Relaxed structures: I-4 ZnIn2Te4(100) on Pbam PbZrO3(001)

1 cell of ZnIn2Te4(100) on 1 of PbZrO3(001), with [010] along [100]; the film is strained by −4.4% and −4.7% in the plane and +4.6% along its normal. The learned potential PET-MAD placed the film on the substrate, for up to three pairs of terminations. DFT then relaxed up to 6 Å on each side of the interface, with the rest of the substrate held and the rest of the film rigid, and the same atoms of each slab alone.

The interface (16 In, 72 O, 24 Pb, 32 Te, 8 Zn and 24 Zr atoms), relaxed in r2SCAN+rVV10:
176
Lattice="5.8805 0 0 0 11.8044 0 0 0 64.8" pbc="T T F"
Pb 1.123 1.361 6.649
Pb 4.069 4.543 6.657
Pb 1.805 7.257 6.665
Pb 4.75 10.448 6.664
O 4.814 0.945 6.788
O 1.878 4.953 6.789
O 3.997 6.843 6.79
O 1.06 10.867 6.79
O 0.334 2.697 8.469
O 3.272 3.201 8.468
O 2.614 8.608 8.469
O 5.556 9.095 8.464
Zr 4.384 1.483 8.755
Zr 1.443 4.419 8.755
O 5.875 5.896 8.822
Zr 4.435 7.383 8.754
Zr 1.496 10.324 8.755
O 2.944 11.802 8.825
O 2.935 5.903 9.293
O 5.878 11.8 9.294
Pb 1.174 1.439 10.829
O 4.551 1.85 10.817
O 1.608 4.05 10.817
Pb 4.113 4.468 10.83
Pb 1.763 7.347 10.831
O 4.275 7.749 10.817
O 1.337 9.956 10.817
Pb 4.701 10.369 10.832
O 0 0 12.481
O 2.94 5.902 12.481
O 2.94 0 12.688
O 0 5.902 12.688
Zr 4.36 1.469 12.869
Zr 1.42 4.433 12.869
Zr 4.46 7.371 12.869
Zr 1.52 10.335 12.869
O 0.182 2.816 13.134
O 3.122 3.086 13.134
O 2.759 8.718 13.134
O 5.699 8.989 13.134
O 4.705 1.11 14.92
Pb 1.231 1.52 14.92
Pb 4.172 4.382 14.92
O 1.764 4.792 14.92
O 4.116 7.013 14.92
Pb 1.709 7.422 14.92
Pb 4.649 10.284 14.92
O 1.176 10.694 14.92
O 0.182 2.816 16.706
O 3.122 3.086 16.706
O 2.759 8.718 16.706
O 5.699 8.989 16.706
Zr 4.36 1.469 16.971
Zr 1.42 4.433 16.971
Zr 4.46 7.371 16.971
Zr 1.52 10.335 16.971
O 2.94 0 17.152
O 0 5.902 17.152
O 0 0 17.359
O 2.94 5.902 17.359
Pb 1.189 1.45 19.017
O 4.562 1.858 19.017
O 1.622 4.045 19.017
Pb 4.129 4.452 19.017
Pb 1.752 7.352 19.017
O 4.259 7.76 19.017
O 1.319 9.947 19.017
Pb 4.692 10.354 19.017
O 0 0 20.674
O 2.94 5.902 20.674
O 2.94 0 20.881
O 0 5.902 20.881
Zr 4.36 1.469 21.062
Zr 1.42 4.433 21.062
Zr 4.46 7.371 21.062
Zr 1.52 10.335 21.062
O 0.182 2.816 21.327
O 3.122 3.086 21.327
O 2.759 8.718 21.327
O 5.699 8.989 21.327
O 4.705 1.11 23.113
Pb 1.231 1.52 23.113
Pb 4.172 4.382 23.113
O 1.764 4.792 23.113
O 4.116 7.013 23.113
Pb 1.709 7.422 23.113
Pb 4.649 10.284 23.113
O 1.176 10.694 23.113
O 3.053 3.02 24.822
O 0.117 2.865 24.892
O 5.65 9.038 24.921
O 2.726 8.682 24.957
Zr 4.376 1.492 25.145
Zr 1.524 10.35 25.139
Zr 1.467 4.398 25.168
Zr 4.474 7.333 25.157
O 0.11 5.982 25.297
O 3.033 11.701 25.253
O 0.026 0.021 25.582
O 2.986 5.893 25.567
Pb 1.711 7.218 27.12
Pb 4.635 10.438 27.071
O 4.25 1.643 27.227
O 1.467 4.182 27.235
O 4.457 7.74 27.232
O 1.347 9.998 27.225
Pb 1.235 1.399 27.538
Pb 4.358 4.472 27.594
O 2.919 5.936 28.798
O 5.774 11.769 28.942
Zr 4.24 1.412 29.171
O 0.047 2.841 29.158
Zr 1.47 4.445 29.195
O 5.775 5.811 29.185
Zr 4.476 7.53 29.198
Zr 1.471 10.169 29.175
O 2.729 0.071 29.303
O 3.045 3.093 29.421
O 2.907 8.807 29.46
O 5.861 8.882 29.664
Te 0.145 2.625 31.731
Te 2.882 6.01 31.877
In 4.426 4.277 33.336
Zn 1.864 6.803 34.047
In 1.038 1.842 34.197
Te 3.13 8.777 35.133
Te 5.657 11.431 35.265
Te 0.177 5.46 35.403
Te 3.093 2.993 35.562
Zn 4.455 1.247 36.978
In 4.479 7.136 36.974
In 1.528 10.11 36.99
Te 0.173 2.844 38.357
Te 2.724 5.587 38.502
Te 3.251 11.486 38.679
Te 5.809 8.747 38.815
In 1.517 1.242 40.2
In 4.462 4.214 40.196
Zn 1.517 7.178 40.203
Te 3.114 8.746 41.576
Te 5.664 11.489 41.722
Te 0.311 5.584 41.898
Te 2.869 2.845 42.035
Zn 4.458 1.276 43.422
In 4.457 7.145 43.419
In 1.522 10.116 43.415
Te 0.173 2.844 44.795
Te 2.724 5.587 44.941
Te 3.251 11.486 45.117
Te 5.809 8.747 45.254
In 1.517 1.242 46.638
In 4.462 4.214 46.635
Zn 1.517 7.178 46.641
Te 3.114 8.746 48.014
Te 5.664 11.489 48.16
Te 0.311 5.584 48.337
Te 2.869 2.845 48.473
Zn 4.458 1.276 49.86
In 4.457 7.145 49.858
In 1.522 10.116 49.854
Te 0.173 2.844 51.234
Te 2.724 5.587 51.379
Te 3.251 11.486 51.556
Te 5.809 8.747 51.692
In 1.5 1.238 53.075
In 4.454 4.203 53.053
Zn 1.521 7.163 53.084
Te 2.941 8.882 54.485
Te 5.766 11.363 54.594
Te 0.323 5.525 54.79
Te 2.862 2.866 54.904
Zn 4.085 0.866 56.018
In 4.842 7.613 55.954
In 1.546 10.239 56.64
Te 3.081 0.069 58.165
Te 0.127 8.447 58.218

The strained slab of I-4 ZnIn2Te4(100) alone (16 In, 32 Te and 8 Zn atoms), relaxed in r2SCAN+rVV10:
56
Lattice="5.8805 0 0 0 11.8044 0 0 0 40.32" pbc="T T F"
Te 5.835 2.52 6.963
Te 2.883 5.983 7.02
In 4.43 4.337 8.509
In 1.144 1.721 9.226
Zn 1.859 6.753 9.169
Te 3.101 8.758 10.27
Te 5.654 11.436 10.399
Te 0.187 5.442 10.594
Te 3.045 2.978 10.686
Zn 4.438 1.256 12.108
In 4.466 7.138 12.106
In 1.519 10.102 12.126
Te 0.163 2.841 13.49
Te 2.713 5.584 13.636
Te 3.241 11.483 13.812
Te 5.798 8.744 13.949
In 1.506 1.24 15.333
In 4.452 4.211 15.329
Zn 1.507 7.175 15.336
Te 3.103 8.743 16.709
Te 5.653 11.486 16.855
Te 0.301 5.581 17.032
Te 2.858 2.842 17.168
In 1.512 10.113 18.549
Zn 4.447 1.273 18.555
In 4.447 7.142 18.552
Te 0.163 2.841 19.928
Te 2.713 5.584 20.074
Te 3.241 11.483 20.251
Te 5.798 8.744 20.387
In 1.506 1.24 21.772
In 4.452 4.211 21.768
Zn 1.507 7.175 21.775
Te 3.103 8.743 23.148
Te 5.653 11.486 23.293
Te 0.301 5.581 23.47
Te 2.858 2.842 23.607
Zn 4.447 1.273 24.994
In 4.447 7.142 24.991
In 1.512 10.113 24.987
Te 0.163 2.841 26.367
Te 2.713 5.584 26.513
Te 3.241 11.483 26.689
Te 5.798 8.744 26.826
In 1.49 1.235 28.208
In 4.443 4.2 28.186
Zn 1.51 7.16 28.218
Te 2.93 8.879 29.619
Te 5.755 11.36 29.727
Te 0.312 5.522 29.924
Te 2.852 2.863 30.038
In 4.831 7.61 31.088
Zn 4.074 0.863 31.152
In 1.535 10.236 31.774
Te 3.07 0.066 33.298
Te 0.117 8.444 33.351

The interface (16 In, 72 O, 24 Pb, 32 Te, 8 Zn and 24 Zr atoms), relaxed in r2SCAN+rVV10:
176
Lattice="5.8805 0 0 0 11.8044 0 0 0 64.8" pbc="T T F"
Pb 0.816 1.592 6.543
Pb 3.758 4.315 6.542
O 4.185 7.847 6.846
O 1.24 9.854 6.846
Pb 1.85 7.668 6.885
Pb 4.792 10.034 6.879
O 4.606 2.264 7.009
O 1.671 3.641 7.008
O 0.28 0.316 8.435
O 3.228 5.578 8.441
O 0.258 6.092 8.677
O 3.192 11.617 8.674
Zr 4.489 7.271 8.812
Zr 1.544 10.436 8.811
Zr 4.364 1.495 8.946
Zr 1.427 4.406 8.945
O 2.529 8.52 8.951
O 5.467 9.186 8.95
O 2.973 2.888 9.453
O 0.034 3.013 9.45
Pb 1.242 1.542 10.933
Pb 4.179 4.365 10.933
O 4.12 7.146 10.876
Pb 1.685 7.46 10.944
Pb 4.629 10.252 10.946
O 1.182 10.557 10.875
O 4.71 1.018 10.955
O 1.774 4.884 10.956
O 0.182 2.816 12.717
O 3.122 3.086 12.717
O 2.759 8.718 12.717
O 5.699 8.989 12.717
Zr 4.36 1.469 12.982
Zr 1.42 4.433 12.982
Zr 4.46 7.371 12.982
Zr 1.52 10.335 12.982
O 2.94 0 13.163
O 0 5.902 13.163
O 0 0 13.37
O 2.94 5.902 13.37
Pb 1.189 1.45 15.028
O 4.562 1.858 15.028
O 1.622 4.045 15.028
Pb 4.129 4.452 15.028
Pb 1.752 7.352 15.028
O 4.259 7.76 15.028
O 1.319 9.947 15.028
Pb 4.692 10.354 15.028
O 0 0 16.685
O 2.94 5.902 16.685
O 2.94 0 16.892
O 0 5.902 16.892
Zr 4.36 1.469 17.073
Zr 1.42 4.433 17.073
Zr 4.46 7.371 17.073
Zr 1.52 10.335 17.073
O 0.182 2.816 17.338
O 3.122 3.086 17.338
O 2.759 8.718 17.338
O 5.699 8.989 17.338
O 4.705 1.11 19.124
Pb 1.231 1.52 19.124
Pb 4.172 4.382 19.124
O 1.764 4.792 19.124
O 4.116 7.013 19.124
Pb 1.709 7.422 19.124
Pb 4.649 10.284 19.124
O 1.176 10.694 19.124
O 0.182 2.816 20.91
O 3.122 3.086 20.91
O 2.759 8.718 20.91
O 5.699 8.989 20.91
Zr 4.36 1.469 21.175
Zr 1.42 4.433 21.175
Zr 4.46 7.371 21.175
Zr 1.52 10.335 21.175
O 2.94 0 21.356
O 0 5.902 21.356
O 0 0 21.563
O 2.94 5.902 21.563
Pb 1.189 1.45 23.221
O 4.562 1.858 23.221
O 1.622 4.045 23.221
Pb 4.129 4.452 23.221
Pb 1.752 7.352 23.221
O 4.259 7.76 23.221
O 1.319 9.947 23.221
Pb 4.692 10.354 23.221
O 0 0 24.878
O 2.94 5.902 24.878
O 0.003 5.901 25.073
O 2.944 11.783 25.079
Zr 4.372 1.449 25.267
Zr 1.441 4.437 25.269
Zr 4.463 7.372 25.252
Zr 1.485 10.335 25.259
O 5.721 8.95 25.518
O 0.135 2.868 25.584
O 3.078 3.035 25.585
O 2.773 8.736 25.578
O 4.638 1.096 27.321
O 1.713 4.843 27.328
O 4.164 7.025 27.327
O 1.198 10.61 27.327
Pb 1.407 1.613 27.427
Pb 4.365 4.25 27.394
Pb 1.611 7.524 27.36
Pb 4.402 10.211 27.498
O 0.102 2.941 28.884
O 3.036 2.976 29.078
O 2.816 8.817 29.057
O 5.711 8.916 29.206
Zr 4.474 1.418 29.268
Zr 1.525 4.561 29.272
Zr 4.381 7.251 29.26
Zr 1.368 10.364 29.259
O 2.965 11.771 29.264
O 5.861 5.881 29.454
O 0.042 0.051 29.717
O 2.932 5.919 29.779
Te 3.074 11.518 31.88
Te 5.78 3.088 31.968
In 1.426 1.344 33.437
Zn 4.769 3.879 34.146
In 3.949 10.717 34.335
Te 0.158 5.843 35.25
Te 2.684 8.498 35.383
Te 3.076 2.535 35.494
Te 0.123 0.073 35.689
In 1.512 4.201 37.089
In 4.437 7.177 37.107
Zn 1.483 10.121 37.094
Te 3.081 11.718 38.473
Te 5.632 2.656 38.619
Te 0.279 8.556 38.795
Te 2.837 5.817 38.932
In 1.49 1.284 40.312
Zn 4.425 4.248 40.319
In 4.425 10.117 40.316
Te 0.141 5.816 41.692
Te 2.691 8.559 41.838
Te 3.219 2.654 42.014
Te 5.777 11.719 42.151
In 1.485 4.215 43.535
In 4.43 7.186 43.532
Zn 1.485 10.15 43.538
Te 3.081 11.718 44.911
Te 5.632 2.656 45.057
Te 0.279 8.556 45.234
Te 2.837 5.817 45.37
In 1.49 1.284 46.751
Zn 4.425 4.248 46.757
In 4.425 10.117 46.754
Te 0.141 5.816 48.131
Te 2.691 8.559 48.276
Te 3.219 2.654 48.453
Te 5.777 11.719 48.589
In 1.485 4.215 49.974
In 4.43 7.186 49.97
Zn 1.485 10.15 49.977
Te 3.081 11.718 51.35
Te 5.632 2.656 51.496
Te 0.279 8.556 51.672
Te 2.837 5.817 51.809
In 1.481 1.273 53.169
Zn 4.429 4.233 53.2
In 4.408 10.112 53.191
Te 5.849 5.952 54.601
Te 2.793 8.432 54.71
Te 3.231 2.595 54.906
Te 5.77 11.74 55.021
In 1.869 4.683 56.071
Zn 1.113 9.74 56.135
In 4.454 7.309 56.757
Te 3.035 5.516 58.334
Te 0.108 8.943 58.281

The interface (16 In, 72 O, 24 Pb, 32 Te, 8 Zn and 24 Zr atoms), relaxed in r2SCAN+rVV10:
176
Lattice="5.8805 0 0 0 11.8044 0 0 0 67.2" pbc="T T F"
O 0.055 2.835 7.642
O 2.994 3.064 7.644
O 2.888 8.742 7.64
O 5.832 8.959 7.63
O 2.938 0.002 7.917
Zr 4.312 1.585 7.944
Zr 1.372 4.317 7.946
O 5.872 5.895 7.922
Zr 4.505 7.492 7.944
Zr 1.564 10.216 7.947
O 2.937 5.903 8.227
O 0.001 11.802 8.227
Pb 1.255 1.322 9.742
Pb 4.201 4.589 9.739
Pb 1.68 7.224 9.751
Pb 4.617 10.495 9.758
O 4.401 1.775 9.884
O 1.453 4.12 9.885
O 4.426 7.681 9.885
O 1.484 10.019 9.886
O 0.002 0 11.481
O 2.937 5.905 11.478
O 5.878 5.901 11.82
O 2.945 11.802 11.817
Zr 4.368 1.481 11.96
Zr 1.427 4.426 11.959
Zr 4.452 7.381 11.96
Zr 1.513 10.328 11.96
O 0.182 2.816 12.217
O 3.122 3.086 12.217
O 2.759 8.718 12.217
O 5.699 8.989 12.217
O 4.705 1.11 14.003
Pb 1.231 1.52 14.003
Pb 4.172 4.382 14.003
O 1.764 4.792 14.003
O 4.116 7.013 14.003
Pb 1.709 7.422 14.003
Pb 4.649 10.284 14.003
O 1.176 10.694 14.003
O 0.182 2.816 15.789
O 3.122 3.086 15.789
O 2.759 8.718 15.789
O 5.699 8.989 15.789
Zr 4.36 1.469 16.054
Zr 1.42 4.433 16.054
Zr 4.46 7.371 16.054
Zr 1.52 10.335 16.054
O 2.94 0 16.235
O 0 5.902 16.235
O 0 0 16.442
O 2.94 5.902 16.442
Pb 1.189 1.45 18.099
O 4.562 1.858 18.099
O 1.622 4.045 18.099
Pb 4.129 4.452 18.099
Pb 1.752 7.352 18.099
O 4.259 7.76 18.099
O 1.319 9.947 18.099
Pb 4.692 10.354 18.099
O 0 0 19.757
O 2.94 5.902 19.757
O 2.94 0 19.964
O 0 5.902 19.964
Zr 4.36 1.469 20.145
Zr 1.42 4.433 20.145
Zr 4.46 7.371 20.145
Zr 1.52 10.335 20.145
O 0.182 2.816 20.41
O 3.122 3.086 20.41
O 2.759 8.718 20.41
O 5.699 8.989 20.41
O 4.705 1.11 22.196
Pb 1.231 1.52 22.196
Pb 4.172 4.382 22.196
O 1.764 4.792 22.196
O 4.116 7.013 22.196
Pb 1.709 7.422 22.196
Pb 4.649 10.284 22.196
O 1.176 10.694 22.196
O 0.182 2.816 23.982
O 3.122 3.086 23.982
O 2.759 8.718 23.982
O 5.699 8.989 23.982
Zr 4.36 1.469 24.247
Zr 1.42 4.433 24.247
Zr 4.46 7.371 24.247
Zr 1.52 10.335 24.247
O 2.94 0 24.428
O 0 5.902 24.428
O 0 0 24.635
O 2.94 5.902 24.635
Pb 1.169 1.451 26.302
O 4.582 1.861 26.296
O 1.612 4.052 26.302
Pb 4.104 4.441 26.312
Pb 1.779 7.336 26.255
O 4.261 7.719 26.305
O 1.327 9.961 26.295
Pb 4.715 10.355 26.253
O 2.86 5.949 27.904
O 5.823 11.747 27.861
O 2.898 0.051 28.31
O 5.781 5.784 28.346
Zr 4.386 1.469 28.359
Zr 1.433 4.398 28.373
Zr 4.437 7.385 28.372
Zr 1.506 10.313 28.356
O 0.382 2.63 28.609
O 3.301 3.218 28.552
O 2.718 8.686 28.634
O 5.652 9.014 28.629
O 4.816 0.982 30.327
O 1.893 4.872 30.334
O 1.063 10.867 30.321
Pb 4.121 4.531 30.362
O 4.003 6.858 30.351
Pb 1.778 7.205 30.361
Pb 4.726 10.471 30.361
Pb 1.145 1.347 30.452
Te 5.39 6.249 33.165
Te 2.37 9.653 33.186
In 3.913 8.004 34.719
In 0.652 5.384 35.443
Zn 1.377 10.379 35.378
Te 2.658 0.561 36.467
Te 5.209 3.242 36.592
Te 5.599 9.052 36.793
Te 2.597 6.588 36.899
In 1.071 1.908 38.325
Zn 3.996 4.859 38.308
In 4.015 10.75 38.316
Te 5.592 6.453 39.694
Te 2.262 9.195 39.84
Te 2.79 3.291 40.017
Te 5.348 0.552 40.153
In 1.055 4.851 41.538
In 4.001 7.823 41.534
Zn 1.056 10.787 41.541
Te 2.652 0.551 42.914
Te 5.202 3.293 43.06
Te 5.73 9.193 43.236
Te 2.407 6.454 43.373
In 1.061 1.921 44.753
Zn 3.996 4.885 44.76
In 3.996 10.754 44.757
Te 5.592 6.453 46.133
Te 2.262 9.195 46.279
Te 2.79 3.291 46.455
Te 5.348 0.552 46.592
In 1.055 4.851 47.976
In 4.001 7.823 47.972
Zn 1.056 10.787 47.979
Te 2.652 0.551 49.352
Te 5.202 3.293 49.498
Te 5.73 9.193 49.675
Te 2.407 6.454 49.811
In 1.061 1.921 51.192
Zn 3.996 4.885 51.198
In 3.996 10.754 51.195
Te 5.592 6.453 52.572
Te 2.262 9.195 52.717
Te 2.79 3.291 52.894
Te 5.348 0.552 53.03
In 1.039 4.847 54.413
In 3.992 7.812 54.391
Zn 1.06 10.772 54.422
Te 2.479 0.687 55.823
Te 5.304 3.167 55.931
Te 5.742 9.134 56.128
Te 2.401 6.475 56.242
In 4.38 11.222 57.292
Zn 3.624 4.475 57.356
In 1.084 2.043 57.978
Te 2.619 3.678 59.503
Te 5.546 0.251 59.556
